Relaxed structures: amorphous SiO2/HfO2 with an oxide layer of 50% Li and 50% Ra

Each slab has the added oxide between SiO2 below and HfO2 above. Learned potentials melted, quenched and relaxed it. DFT then relaxed only its middle, for up to 12 steps.

A slab (Hf24Li4O102Ra4Si24), relaxed in r2SCAN:
158
Lattice="10.5 0 0 0 10.5 0 0 0 29" pbc="T T F"
O 2.688 8.373 5.386
O 5.634 8.903 5.425
O 8.114 7.74 5.483
O 8.917 5.226 5.718
O 0.233 7.231 5.707
O 9.83 2.774 5.93
O 7.098 3.295 6.134
O 2.514 5.866 6.056
Si 9.237 6.753 6.146
Si 4.132 8.754 6.088
O 1.936 1.716 6.206
Si 1.753 7.309 6.233
Si 7.04 8.724 6.23
O 4.581 2.198 6.395
Si 8.638 3.799 6.431
O 4.945 4.82 6.376
O 7.721 10.191 6.449
O 3.812 10.216 6.695
O 10.269 0.332 6.802
Si 0.407 1.832 6.757
Si 5.612 3.394 6.799
Si 3.354 1.25 6.907
Si 3.883 5.871 6.951
O 4.424 7.41 6.976
Si 8.854 0.055 7.561
O 9.16 6.843 7.769
O 6.888 8.104 7.751
O 1.863 7.658 7.853
O 8.757 3.938 8.058
O 0.353 2.418 8.296
O 8.46 1.379 8.411
O 5.71 3.415 8.404
O 3.043 1.366 8.475
O 3.432 5.638 8.506
Si 8.254 7.881 8.623
O 9.001 9.326 8.606
Si 9.342 2.672 8.889
Si 2.546 6.866 9.131
Si 5.466 3.841 9.906
Si 3.177 1.948 9.975
O 5.749 5.432 9.958
O 3.564 7.85 9.977
O 1.386 6.369 10.139
O 7.731 7.282 10.066
O 3.973 3.341 10.168
O 9.49 2.941 10.466
O 3.902 0.71 10.735
O 1.845 2.311 10.828
Si 6.651 6.367 10.91
O 6.441 3.135 10.986
O 9.659 0.44 11.54
Li 9.534 5.049 11.54
O 0.116 8.24 11.481
Si 3.962 7.845 11.56
Si 1.092 6.924 11.67
O 5.493 7.209 11.748
Si 9.613 2.029 11.844
O 7.588 5.318 11.809
O 1.664 10.105 11.759
Si 3.166 0.09 12.043
Si 0.141 9.72 12.209
O 2.647 7.156 12.275
Si 7.092 3.746 12.358
O 4.089 9.274 12.35
Si 1.969 2.594 12.465
O 0.285 5.89 12.562
O 8.384 2.747 12.658
O 0.36 2.384 12.827
O 2.94 1.358 13.042
O 2.534 3.916 13.064
O 6.26 3.93 13.652
O 10.275 9.616 13.739
Li 1.453 5.133 13.888
O 4.349 0.246 15.233
Ra 4.215 3.193 15.159
Ra 9.58 7.287 15.159
Ra 9.641 1.166 15.428
Ra 4.839 7.759 15.387
Li 7.057 3.919 15.453
Li 6.188 0.339 15.566
O 1.348 5.604 15.65
O 7.173 9.156 15.792
O 2.016 1.594 15.854
Si 2.954 0.254 15.992
O 6.987 1.989 15.978
O 6.671 5.776 15.983
O 2.202 9.317 15.974
O 0.417 3.608 17.512
Hf 1.606 5.489 17.546
O 0.466 7.456 17.532
O 5.699 3.748 17.629
O 3.022 7.146 17.646
O 3.224 0.424 17.657
O 8.486 0.371 17.705
O 2.98 3.824 17.656
O 8.24 3.857 17.713
O 8.341 7.248 17.686
Hf 7.268 9.096 17.736
O 0.651 0.261 17.76
Hf 6.993 5.526 17.889
Hf 1.682 2.114 17.995
Hf 6.978 2.08 17.976
Hf 1.74 8.943 17.992
O 5.932 0.12 18.11
O 5.699 7.833 18.062
Hf 9.628 3.804 19.199
Hf 4.362 3.86 19.193
O 0.279 5.535 19.181
Hf 9.662 7.271 19.234
Hf 9.729 0.289 19.289
Hf 4.388 0.487 19.306
O 5.522 5.566 19.336
Hf 4.235 7.142 19.259
O 0.303 2.072 19.512
O 5.502 2.146 19.514
O 0.368 8.999 19.541
O 3.252 9.064 19.586
O 2.99 2.05 19.656
O 8.278 2.061 19.682
O 3.01 5.513 19.709
O 8.3 5.569 19.711
O 8.285 9.059 19.668
O 4.192 0.3 21.362
O 9.441 0.301 21.361
O 4.187 3.81 21.359
O 9.438 3.802 21.362
O 4.193 7.302 21.36
O 9.442 7.304 21.359
O 1.665 0.303 21.557
O 6.915 0.302 21.553
O 1.662 3.803 21.557
O 6.912 3.803 21.556
O 1.668 7.305 21.551
O 6.917 7.304 21.558
Hf 2.778 2.054 21.846
Hf 8.029 2.053 21.845
Hf 2.781 5.554 21.843
Hf 8.029 5.553 21.845
Hf 2.784 9.054 21.845
Hf 8.034 9.053 21.846
Hf 0.196 0.301 22.945
Hf 5.449 0.301 22.943
Hf 0.192 3.802 22.945
Hf 5.441 3.803 22.943
Hf 0.199 7.303 22.941
Hf 5.446 7.303 22.945
O 4.152 2.059 23.314
O 9.401 2.054 23.318
O 4.149 5.556 23.32
O 9.402 5.556 23.316
O 4.157 9.052 23.319
O 9.408 9.055 23.319
O 1.342 2.052 23.372
O 6.592 2.051 23.368
O 1.342 5.554 23.366
O 6.591 5.552 23.37
O 1.348 9.052 23.368
O 6.598 9.055 23.371

A slab (Hf24Li4O102Ra4Si24), relaxed in r2SCAN:
158
Lattice="10.5 0 0 0 10.5 0 0 0 29" pbc="T T F"
O 8.064 9.692 5.295
O 6.904 7.275 5.537
O 8.141 2.042 5.737
O 1.685 6.778 5.806
O 9.667 7.594 5.811
O 1.143 9.414 5.8
O 4.306 6.373 5.933
Si 8.178 8.204 6
O 1.596 1.596 6.114
O 2.412 4.269 6.174
Si 8.206 0.493 6.29
Si 0.683 7.931 6.334
O 10.346 3.455 6.489
Si 2.838 5.842 6.46
Si 5.647 7.048 6.589
Si 0.858 0.258 6.682
Si 1.409 3.101 6.747
O 9.749 0.4 6.804
Si 8.802 3.103 6.813
O 8.108 4.556 6.988
O 5.395 8.51 7.318
O 6.993 0.261 7.385
O 7.948 8.412 7.621
O 6.148 6.028 7.737
O 0.767 7.976 7.964
O 2.857 6.079 8.054
Si 6.639 9.309 8.053
O 8.52 2.298 8.21
O 1.36 10.481 8.205
O 1.627 2.932 8.334
Si 7.375 5.182 8.305
Si 0.899 9.18 9.055
O 6.852 3.969 9.239
O 8.181 6.051 9.43
Si 7.69 2.599 9.533
Si 3.189 5.877 9.625
O 6.183 9.448 9.567
O 6.498 1.563 9.716
O 9.958 9.342 9.831
Si 2.139 2.978 9.918
Li 5.044 3.736 9.946
O 3.135 4.271 9.876
O 4.736 6.161 10.122
O 2.006 9.035 10.196
Si 6.432 0.19 10.581
O 2.289 6.694 10.614
O 3.146 1.949 10.724
O 8.724 2.724 10.707
O 0.819 3.181 10.804
Si 7.9 6.175 11.046
Si 9.454 10.023 11.231
O 7.899 10.441 11.156
O 6.687 7.237 11.422
O 5.149 0.43 11.485
O 10.367 0.832 11.455
Si 2.305 8.144 11.544
Si 10.08 2.428 11.553
O 7.336 4.779 11.637
Si 5.161 6.692 11.616
O 5.298 3.094 11.722
O 9.268 6.562 11.76
Si 4.288 1.743 11.945
O 4.032 7.74 12.162
O 1.137 7.487 12.529
O 9.536 9.032 12.499
Si 6.142 4.216 12.592
O 2.613 9.486 12.55
O 5.139 5.504 12.727
Si 10.044 7.513 12.83
O 9.797 2.908 13.025
O 3.993 1.673 13.502
Si 3.728 8.902 13.598
O 7.392 0.811 13.874
O 5.094 9.626 13.87
O 6.765 3.723 13.955
Hf 8.307 2.458 14.383
O 9.897 7.177 14.375
Li 1.339 7.534 14.501
O 3.012 8.156 14.807
Hf 5.58 0.921 14.973
Ra 7.908 8.885 15.506
O 9.807 2.622 15.723
Ra 2.061 1.997 16.034
O 7.283 1.951 16.09
O 4.701 2.251 16.196
O 5.519 10.086 16.401
O 9.851 10.306 16.605
Li 2.671 8.659 16.654
Ra 10.339 5.327 17.039
Ra 4.804 5.479 17.062
Hf 8.995 1.627 17.306
O 1.997 4.147 17.575
O 3.905 7.891 17.714
O 2.033 0.007 17.809
O 6.736 7.735 17.797
O 1.158 7.722 17.902
Hf 5.716 2.165 18.009
O 6.736 3.942 17.964
O 7.326 0.537 18.07
Hf 5.277 9.205 18.302
Hf 0.293 9.525 18.274
O 9.299 3.261 18.418
O 4.636 0.619 18.792
O 4.262 3.196 18.836
O 9.845 0.767 19.035
O 8.979 5.907 19.182
O 9.146 8.756 19.346
O 3.764 5.786 19.382
Hf 2.602 4.072 19.49
Hf 2.718 7.434 19.463
Hf 7.868 4.075 19.57
Hf 7.613 7.313 19.555
Hf 2.837 0.373 19.672
Hf 8.139 0.129 19.797
O 3.914 9.048 19.904
O 7.001 2.16 20.046
Li 10.367 6.973 19.953
O 1.847 2.155 20.058
O 1.321 5.795 20.101
O 6.632 9.177 20.067
O 1.36 9.3 20.094
O 6.613 5.681 20.151
O 2.644 0.437 21.755
O 7.893 0.443 21.762
O 2.644 3.944 21.755
O 7.899 3.94 21.764
O 2.648 7.439 21.755
O 7.899 7.434 21.76
O 0.114 0.44 21.947
O 5.369 3.94 21.949
O 5.368 0.442 21.957
O 0.12 3.944 21.959
O 0.12 7.443 21.952
O 5.372 7.44 21.957
Hf 1.229 2.19 22.235
Hf 6.484 2.192 22.246
Hf 1.235 5.694 22.241
Hf 6.486 5.689 22.243
Hf 1.233 9.193 22.237
Hf 6.482 9.191 22.243
Hf 3.893 0.439 23.342
Hf 9.147 0.439 23.344
Hf 3.896 3.939 23.339
Hf 9.147 3.941 23.35
Hf 3.896 7.439 23.343
Hf 9.149 7.44 23.345
O 2.597 2.19 23.708
O 7.85 2.194 23.723
O 2.598 5.695 23.718
O 7.85 5.69 23.721
O 2.6 9.192 23.712
O 7.853 9.189 23.713
O 5.038 2.194 23.767
O 10.292 2.186 23.763
O 5.04 5.685 23.762
O 10.294 5.695 23.768
O 5.042 9.189 23.768
O 10.295 9.192 23.765

A slab (Hf24Li4O102Ra4Si24), relaxed in r2SCAN:
158
Lattice="10.5 0 0 0 10.5 0 0 0 29" pbc="T T F"
O 3.106 8.949 5.279
O 0.48 10.253 5.308
O 5.95 8.423 5.43
O 4.925 0.256 5.759
O 8.492 9.428 5.866
O 8.967 1.576 6.008
Si 4.584 9.181 5.957
Si 1.683 9.349 6.002
O 7.892 6.78 6.105
Si 9.61 0.079 6.186
Si 7.364 8.308 6.274
O 0.907 7.991 6.395
O 6.48 2.259 6.522
O 8.209 4.13 6.698
O 10.202 5.732 6.817
Si 8.014 2.541 6.93
Si 5.309 1.259 6.963
Si 8.597 5.654 7.049
O 3.987 2.076 7.332
O 2.145 10.183 7.314
Si 0.682 6.831 7.473
O 4.511 8.769 7.551
O 10.131 0.107 7.743
O 2.105 6.207 7.845
O 7.072 8.589 7.857
O 5.833 0.377 8.226
Si 1.116 0.447 8.307
O 1.533 2.036 8.292
O 8.243 2.182 8.502
Si 3.064 2.583 8.53
Si 5.747 9.278 8.496
O 3.358 4.165 8.598
O 8.265 6.064 8.598
O 0.012 7.313 8.878
Si 2.675 5.5 9.165
O 3.916 6.471 9.722
O 1.006 0.044 9.861
O 3.568 1.718 9.887
O 5.504 8.698 9.944
Si 8.425 2.564 10.053
Si 7.877 5.688 10.084
O 8.529 8.804 10.117
O 7.964 4.094 10.168
Si 9.7 7.78 10.272
O 9.976 2.251 10.485
O 1.771 5.215 10.492
O 6.409 6.204 10.502
Si 5.139 7.2 10.512
Li 5.526 2.195 10.78
Si 0.322 0.953 11.032
O 9.075 6.326 10.961
O 7.423 1.835 11.119
Si 3.128 1.021 11.364
O 0.194 8.245 11.484
O 3.265 9.896 11.53
O 1.646 1.602 11.75
Li 7.741 9.394 11.657
O 4.829 7.7 12.02
O 9.936 0.187 12.09
Si 2.278 5.505 12.065
O 3.618 4.568 12.225
O 2.46 7.108 12.213
O 4.193 1.835 12.287
Li 10.493 3.531 12.282
O 6.009 3.563 12.376
Si 3.42 8.44 12.444
Si 7.399 2.672 12.671
Si 10.096 9.127 12.749
O 8.711 3.583 12.778
Li 8.961 5.549 12.778
Si 4.482 3.384 12.975
O 1.164 4.889 13.095
O 8.619 8.797 13.226
O 7.178 1.606 13.807
O 0.744 9.316 13.852
O 3.429 8.899 13.95
O 9.76 6.232 14.226
O 4.299 3.223 14.511
Si 0.596 5.49 14.652
Ra 5.05 0.542 15.132
O 1.776 6.527 15.129
Hf 1.841 8.514 15.359
Ra 9.262 1.372 15.491
O 0.349 4.29 15.701
Ra 8.217 7.591 15.748
O 7.228 10.022 16.215
O 0.272 9.018 16.528
O 3.273 9.283 16.497
Ra 3.615 4.299 16.881
O 1.458 2.713 17.619
O 5.835 3.105 17.796
O 8.76 3.176 17.789
O 5.245 0.57 17.933
Hf 0.133 4.189 17.89
O 1.544 5.636 17.925
O 8.892 5.739 17.933
O 5.723 5.848 17.866
O 8.984 0.571 18.031
Hf 7.098 9.998 18.175
O 1.838 0.081 18.331
Hf 7.184 4.427 18.398
Hf 3.745 9.716 18.408
Hf 10.491 9.69 18.425
O 8.525 8.543 18.522
O 5.689 8.652 18.761
O 3.326 7.909 19.101
O 3.56 2.881 19.381
Hf 1.848 1.831 19.455
Hf 5.332 1.997 19.493
Hf 5.21 6.845 19.494
O 0.363 8.046 19.466
Hf 8.889 1.943 19.6
Hf 1.868 6.607 19.593
Hf 9.051 6.896 19.574
O 0.107 3.033 19.676
O 7.124 0.584 19.95
O 7.172 3.174 19.959
O 7.151 5.961 20.003
O 3.7 0.436 20.066
O 0.006 0.488 20.077
O 0.058 5.608 20.078
O 3.644 5.642 20.07
O 1.863 1.667 21.693
O 5.364 1.666 21.697
O 8.864 1.667 21.696
O 1.865 6.918 21.702
O 5.364 6.914 21.699
O 8.867 6.918 21.699
O 1.867 4.391 21.892
O 5.366 4.388 21.893
O 8.867 4.391 21.896
O 1.867 9.639 21.895
O 5.367 9.638 21.891
O 8.866 9.639 21.893
Hf 0.115 0.254 22.177
Hf 3.618 0.252 22.177
Hf 7.117 0.254 22.18
Hf 0.117 5.506 22.184
Hf 3.617 5.505 22.182
Hf 7.117 5.503 22.181
Hf 1.866 2.916 23.279
Hf 5.366 2.916 23.282
Hf 8.866 2.916 23.282
Hf 1.865 8.168 23.287
Hf 5.366 8.167 23.283
Hf 8.866 8.167 23.284
O 0.116 1.621 23.649
O 3.616 1.62 23.647
O 7.117 1.62 23.654
O 0.119 4.061 23.706
O 3.616 4.062 23.707
O 7.115 4.061 23.708
O 0.115 6.872 23.658
O 3.618 6.871 23.655
O 7.117 6.871 23.652
O 0.115 9.315 23.706
O 3.617 9.313 23.707
O 7.114 9.312 23.707

A slab (Hf24Li4O102Ra4Si24), relaxed in r2SCAN:
158
Lattice="10.5 0 0 0 10.5 0 0 0 29" pbc="T T F"
O 5.563 3.87 5.451
O 8.309 4.967 5.465
O 2.836 3.386 5.685
O 0.028 6.51 5.724
O 0.514 9.245 5.84
O 0.252 3.848 5.948
O 1.137 1.319 6.142
Si 7.028 4.199 6.152
Si 9.777 5.136 6.186
O 6.629 0.207 6.345
Si 4.324 3.213 6.327
O 9.182 0.542 6.364
O 7.637 2.713 6.361
Si 1.472 2.885 6.421
O 4.456 1.588 6.455
O 4.326 9.26 6.504
Si 0.607 7.782 6.554
Si 0.201 0.11 6.675
Si 5.103 0.162 6.897
Si 7.81 1.194 6.86
O 2.194 7.564 6.872
O 6.644 5.121 7.447
Si 3.623 8.075 7.443
O 4.365 4.037 7.749
O 4.559 6.758 7.657
O 9.522 5.233 7.774
O 10.154 7.907 7.878
O 1.792 2.909 8.013
Si 5.218 5.362 8.216
O 0.399 10.289 8.297
O 5.194 0.178 8.504
O 7.838 1.337 8.462
O 9.929 2.646 8.917
O 3.38 8.829 8.869
Si 10.381 8.952 9.11
Si 8.775 5.455 9.197
O 7.724 6.718 9.173
Si 0.93 2.865 9.361
Si 4.694 9.575 9.532
Si 8.37 2.357 9.634
O 5.992 8.596 9.611
O 8.815 9.118 9.614
O 8.15 4.064 9.725
O 5.335 5.388 9.839
Si 7.522 8.15 9.875
O 1.285 4.293 10.091
O 0.728 8.3 10.343
O 9.783 6.048 10.378
O 1.465 1.793 10.515
O 6.878 2.143 10.528
O 9.181 1.425 10.803
O 4.271 10.203 10.941
Si 0.209 7.016 11.238
Si 5.068 5.18 11.446
O 3.556 4.535 11.509
Si 1.968 4.642 11.496
O 7.489 8.089 11.503
O 1.418 6.139 11.91
Si 6.501 2.494 12.013
Si 1.48 1.888 12.123
O 6.06 4.049 12.17
Si 9.091 1.134 12.339
Si 4.231 0.331 12.432
O 5.089 6.435 12.406
O 9.916 7.693 12.524
O 5.286 1.569 12.596
O 1.512 3.471 12.583
Li 5.615 8.138 12.576
O 2.709 0.975 12.699
Si 8.469 8.486 12.72
O 8.779 10.101 12.8
O 0.136 1.329 12.906
O 7.875 2.083 12.983
O 4.576 9.692 13.484
O 7.655 8.101 14.002
Ra 1.209 9.417 14.57
Li 8.044 2.607 14.941
Li 1.067 3.257 15.06
Ra 4.292 5.806 15.089
Ra 8.502 5.936 15.291
Ra 6.565 10.138 15.294
Li 4.432 2.354 15.39
O 9.749 3.034 15.535
O 6.276 2.64 15.55
O 2.85 3.282 15.653
O 2.825 7.882 15.793
O 10.007 7.938 15.888
O 6.351 7.177 16.299
O 8.078 1.434 17.287
O 1.104 1.73 17.402
O 4.439 1.671 17.355
Hf 6.307 2.747 17.512
Hf 9.78 2.757 17.465
O 7.987 4.099 17.503
O 4.724 4.241 17.503
O 0.926 4.264 17.5
O 4.664 9.498 17.513
O 1.113 9.615 17.464
Hf 2.758 2.975 17.594
Hf 2.833 8.368 17.665
O 8.003 9.109 17.711
Hf 10.017 8.252 17.786
Hf 6.12 8.057 18.008
O 4.2 7.01 18.284
O 9.428 6.429 18.448
O 1.336 7.177 18.397
Hf 8.067 0.217 19.043
Hf 1.09 0.427 19.082
Hf 4.519 0.386 19.073
O 6.321 1.373 19.104
Hf 0.866 5.389 19.081
O 9.779 1.401 19.167
Hf 8.032 5.189 19.18
Hf 4.717 5.318 19.154
O 6.511 6.517 19.207
O 2.808 1.571 19.299
O 2.78 4.458 19.416
O 2.835 9.496 19.531
O 6.31 4.018 19.601
O 9.784 4.123 19.61
O 6.263 9.419 19.633
O 9.868 9.406 19.564
O 1.052 0.085 21.233
O 4.556 0.083 21.232
O 8.055 0.087 21.233
O 1.061 5.336 21.246
O 4.559 5.335 21.246
O 8.062 5.34 21.252
O 1.056 2.809 21.437
O 4.559 2.808 21.434
O 8.058 2.812 21.441
O 1.06 8.056 21.43
O 4.558 8.054 21.43
O 8.059 8.058 21.438
Hf 2.808 3.924 21.726
Hf 6.308 3.926 21.731
Hf 9.809 3.926 21.734
Hf 2.809 9.172 21.712
Hf 6.307 9.171 21.716
Hf 9.81 9.174 21.714
Hf 1.055 1.334 22.821
Hf 4.556 1.334 22.819
Hf 8.055 1.334 22.822
Hf 1.062 6.589 22.828
Hf 4.559 6.588 22.829
Hf 8.061 6.591 22.834
O 2.807 0.041 23.184
O 6.305 0.039 23.189
O 9.803 0.039 23.189
O 2.806 2.481 23.25
O 2.812 5.292 23.201
O 6.309 5.293 23.206
O 9.816 5.293 23.209
O 2.81 7.737 23.249
O 6.307 7.735 23.25
O 9.813 7.737 23.248
O 6.305 2.481 23.253
O 9.806 2.48 23.255

A slab (Hf24Li4O102Ra4Si24), relaxed in r2SCAN:
158
Lattice="10.5 0 0 0 10.5 0 0 0 29" pbc="T T F"
O 8.124 0.929 5.33
O 9.106 3.44 5.53
O 7.974 6.078 5.473
O 7.489 8.835 5.547
O 5.513 0.102 5.643
O 0.269 1.223 5.602
Si 9.298 1.867 5.968
Si 7.098 10.354 5.991
O 2.879 0.58 6.142
O 4.642 2.486 6.234
Si 7.268 7.373 6.227
Si 8.251 4.642 6.252
O 5.643 7.14 6.267
O 1.047 9.253 6.406
Si 1.318 0.357 6.522
Si 4.408 0.924 6.526
O 6.774 4.021 6.452
O 4.247 4.987 6.489
O 2.831 7.26 6.586
Si 5.257 3.793 6.921
Si 4.265 6.544 6.909
Si 1.547 7.996 7.312
O 7.22 0.104 7.603
O 9.171 1.807 7.588
O 9.016 5.047 7.641
O 0.276 7.023 7.595
O 8.074 7.434 7.66
O 4.71 0.629 8.116
O 1.049 0.831 8.059
Si 9.333 6.546 8.215
O 5.75 8.758 8.42
O 5.366 3.629 8.533
O 4.401 6.579 8.531
Si 10.263 1.562 8.74
O 2.059 8.61 8.72
Si 6.03 10.327 8.657
O 2.837 3.448 9.093
O 0.228 2.948 9.439
Si 5.158 7.669 9.445
O 9.588 0.584 9.827
Si 4.359 3.756 9.792
O 9.121 6.431 9.829
Si 1.645 3.189 10.168
O 6.447 7.022 10.159
O 6.292 10.47 10.246
Si 2.435 8.467 10.305
O 4.074 8.371 10.443
O 7.224 4.565 10.503
Si 7.653 6.08 10.612
O 3.997 5.095 10.688
O 1.927 6.986 10.834
O 2.142 1.861 10.944
O 5.249 2.836 10.862
O 8.111 2.307 11.111
O 1.462 4.53 11.098
Li 0.136 6.128 11.105
O 1.766 9.705 11.101
Si 9.101 1.039 11.312
Si 6.805 3.271 11.467
Si 2.687 5.624 11.546
Si 1.586 0.645 11.941
Si 6.558 10.227 11.867
O 8.172 10.453 12.04
O 8.118 6.485 12.102
O 10.496 1.072 12.163
Li 4.181 1.501 12.191
O 6.591 8.636 12.4
O 5.616 0.531 12.818
O 6.717 3.552 12.988
Si 7.86 7.817 12.988
O 2.832 5.8 13.078
O 2.534 0.705 13.181
O 9.306 8.418 13.444
O 7.463 7.398 14.534
Li 5.78 8.426 14.592
Si 9.165 7.695 14.977
O 9.897 6.319 15.088
Ra 7.518 4.605 15.187
Ra 3.792 1.137 15.57
Ra 7.664 0.744 15.657
Ra 1.963 5.694 15.696
O 5.633 9.267 16.125
Li 0.486 2.487 16.163
O 5.81 2.782 16.213
O 9.217 2.921 16.216
O 2.175 3.178 16.236
O 9.201 8.755 16.151
O 3.798 7.39 17.874
O 7.51 1.897 18.034
O 0.503 2.049 18.03
O 7.475 4.525 17.985
O 0.487 4.599 18.019
O 3.99 4.612 17.989
O 0.641 7.34 17.961
Hf 5.473 8.752 18.017
O 3.761 9.934 18.037
O 3.943 2.063 18.064
Hf 5.719 3.15 18.148
O 7.529 9.582 18.116
O 0.591 9.861 18.083
Hf 9.229 3.165 18.224
Hf 9.436 8.662 18.235
Hf 2.24 3.246 18.284
Hf 2.218 8.526 18.558
O 5.985 6.995 19.041
O 9.028 6.998 19.277
Hf 0.479 5.885 19.514
Hf 4.031 5.917 19.463
Hf 7.472 0.583 19.58
Hf 0.494 0.738 19.613
Hf 3.969 0.737 19.628
Hf 7.458 5.718 19.596
O 5.754 1.78 19.768
O 9.219 1.762 19.802
O 2.22 1.83 19.861
O 2.265 7.055 19.904
O 5.634 9.748 19.93
O 9.253 4.541 20.01
O 2.241 4.577 19.964
O 5.699 4.582 20.023
O 9.305 9.733 20.008
O 2.228 9.8 20.109
O 0.479 0.425 21.694
O 3.979 0.432 21.691
O 7.479 0.433 21.693
O 0.483 5.675 21.698
O 3.98 5.684 21.695
O 7.479 5.685 21.698
O 0.481 3.15 21.888
O 3.98 3.158 21.891
O 7.483 3.159 21.886
O 0.48 8.399 21.879
O 3.981 8.406 21.893
O 7.479 8.406 21.891
Hf 2.23 4.271 22.181
Hf 5.731 4.275 22.176
Hf 9.233 4.273 22.18
Hf 2.229 9.52 22.172
Hf 5.729 9.523 22.178
Hf 9.231 9.522 22.174
Hf 0.479 1.682 23.279
Hf 3.979 1.685 23.277
Hf 7.48 1.689 23.275
Hf 0.48 6.937 23.277
Hf 3.979 6.935 23.282
Hf 7.479 6.938 23.282
O 2.228 0.39 23.644
O 5.727 0.395 23.648
O 9.229 0.392 23.646
O 2.228 2.832 23.709
O 5.732 2.835 23.701
O 9.23 2.834 23.706
O 2.232 5.642 23.652
O 5.728 5.644 23.65
O 9.23 5.644 23.651
O 2.225 8.084 23.703
O 5.73 8.086 23.71
O 9.233 8.086 23.702

A slab (Hf24Li4O102Ra4Si24), relaxed in r2SCAN:
158
Lattice="10.5 0 0 0 10.5 0 0 0 29" pbc="T T F"
O 7.371 4.934 5.407
O 4.651 5.591 5.379
O 9.384 2.866 5.649
O 2.756 3.813 5.615
O 6.246 7.569 5.594
O 1.428 1.684 5.655
O 9.777 0.232 5.919
Si 6.162 5.963 5.896
O 4.251 1.66 6.081
Si 10.389 1.69 6.223
Si 8.045 3.649 6.236
Si 3.29 5.213 6.198
O 2.093 6.323 6.21
O 6.211 10.37 6.22
Si 2.782 2.344 6.303
O 6.855 2.518 6.259
O 8.3 8.687 6.367
Si 6.706 8.83 6.54
O 0.492 8.458 6.557
Si 5.757 1.38 6.694
Si 9.676 9.382 6.803
Si 1.117 7.121 7.249
O 6.214 5.723 7.502
O 8.59 4.231 7.676
O 3.717 4.89 7.728
O 10.267 6.33 7.735
O 10.495 1.789 7.855
O 2.528 2.356 7.922
O 6.161 8.542 8.037
O 5.701 1.542 8.307
O 9.468 9.701 8.373
O 0.676 4.146 8.539
Si 9.78 4.975 8.501
Si 5.046 5.304 8.534
O 2.06 7.514 8.52
Si 1.121 2.605 8.696
O 2.128 10.148 9.059
O 4.765 6.701 9.342
O 5.611 3.985 9.408
Si 6.329 2.487 9.487
Si 5.435 8.225 9.451
O 4.667 9.678 9.522
O 8.006 2.381 9.552
Si 1.633 8.684 9.592
Si 9.196 9.148 9.852
O 9.28 5.287 9.991
O 8.428 7.753 10.032
O 1.112 2.156 10.209
Si 3.314 10.097 10.225
O 0.213 8.74 10.313
O 8.364 10.339 10.606
O 2.726 8.65 10.833
Si 7.978 1.416 10.912
O 6.027 8.209 10.947
O 6.307 1.695 10.968
Si 8.735 6.437 11.03
O 3.198 0.843 11.211
O 7.241 5.971 11.546
Si 1.83 1.695 11.572
O 8.807 1.791 12.25
O 9.752 6.774 12.182
Si 6.157 7.091 12.166
O 2.3 3.054 12.276
Ra 1.957 6.371 12.328
O 0.781 0.799 12.373
Li 5.498 4.504 12.366
O 4.841 6.266 12.552
Li 7.661 9.291 12.659
Si 9.864 0.834 13.225
O 9.187 9.917 13.344
O 6.74 7.914 13.403
O 4.65 3.391 13.511
Li 9.993 8.235 13.493
Si 3.085 3.238 13.72
O 1.29 8.188 13.996
O 2.328 4.569 14.289
O 10.22 1.551 14.646
O 2.771 1.939 14.657
Li 9.25 3.058 15.412
Ra 5.271 6.88 15.402
Ra 5.46 1.83 15.553
Si 1.588 8.247 15.563
O 7.476 3.603 15.929
O 2.574 6.932 15.883
O 2.429 9.621 16.032
Hf 1.401 1.376 16.062
Hf 2.306 4.905 16.291
O 0.178 8.288 16.398
O 0.812 3.341 16.569
O 3.949 4.105 16.673
O 5.257 10.284 17.329
O 2.79 1.276 17.537
O 0.423 0.431 17.58
Hf 7.153 4.289 17.69
O 5.823 5.776 17.721
O 1.34 5.669 17.938
O 8.15 7.971 17.896
O 8.855 5.159 18.046
Hf 9.947 9.143 18.046
Hf 3.326 9.765 17.961
O 8.258 10.458 17.975
Hf 0.168 4.084 18.531
O 4.627 8.183 18.476
Hf 6.587 9.262 18.511
O 6.982 2.561 18.649
O 1.829 8.521 18.624
O 9.802 2.433 19.135
O 1.739 3.102 19.298
Hf 1.21 1.202 19.413
Ra 4.39 2.678 19.374
Hf 8.265 1.248 19.509
Hf 5.132 6.525 19.506
Hf 8.409 6.645 19.513
Hf 1.44 6.83 19.571
O 10.075 7.797 19.577
O 2.975 0.181 19.851
O 6.708 7.78 19.933
O 6.647 0.049 20.032
O 10.085 0.012 20.002
O 6.739 5.208 20.01
O 3.249 5.77 19.958
O 10.302 5.358 20.081
O 1.409 1.325 21.677
O 4.903 1.324 21.671
O 8.412 1.327 21.669
O 1.409 6.574 21.673
O 4.907 6.575 21.673
O 8.41 6.578 21.671
O 1.407 4.052 21.867
O 4.904 4.053 21.862
O 8.406 4.055 21.864
O 1.41 9.3 21.865
O 4.905 9.303 21.869
O 8.409 9.307 21.865
Hf 3.156 5.173 22.158
Hf 6.656 5.172 22.157
Hf 10.156 5.172 22.157
Hf 3.157 10.421 22.162
Hf 6.657 10.42 22.156
Hf 10.16 10.423 22.158
Hf 1.407 2.587 23.259
Hf 4.905 2.586 23.252
Hf 8.407 2.585 23.252
Hf 1.407 7.836 23.256
Hf 4.907 7.836 23.257
Hf 8.408 7.839 23.253
O 3.158 1.298 23.631
O 6.658 1.297 23.622
O 10.157 1.297 23.628
O 3.157 6.547 23.628
O 6.659 6.547 23.625
O 10.158 6.549 23.625
O 3.157 3.739 23.684
O 6.654 3.736 23.678
O 10.155 3.738 23.682
O 3.156 8.988 23.689
O 6.657 8.988 23.682
O 10.158 8.99 23.683
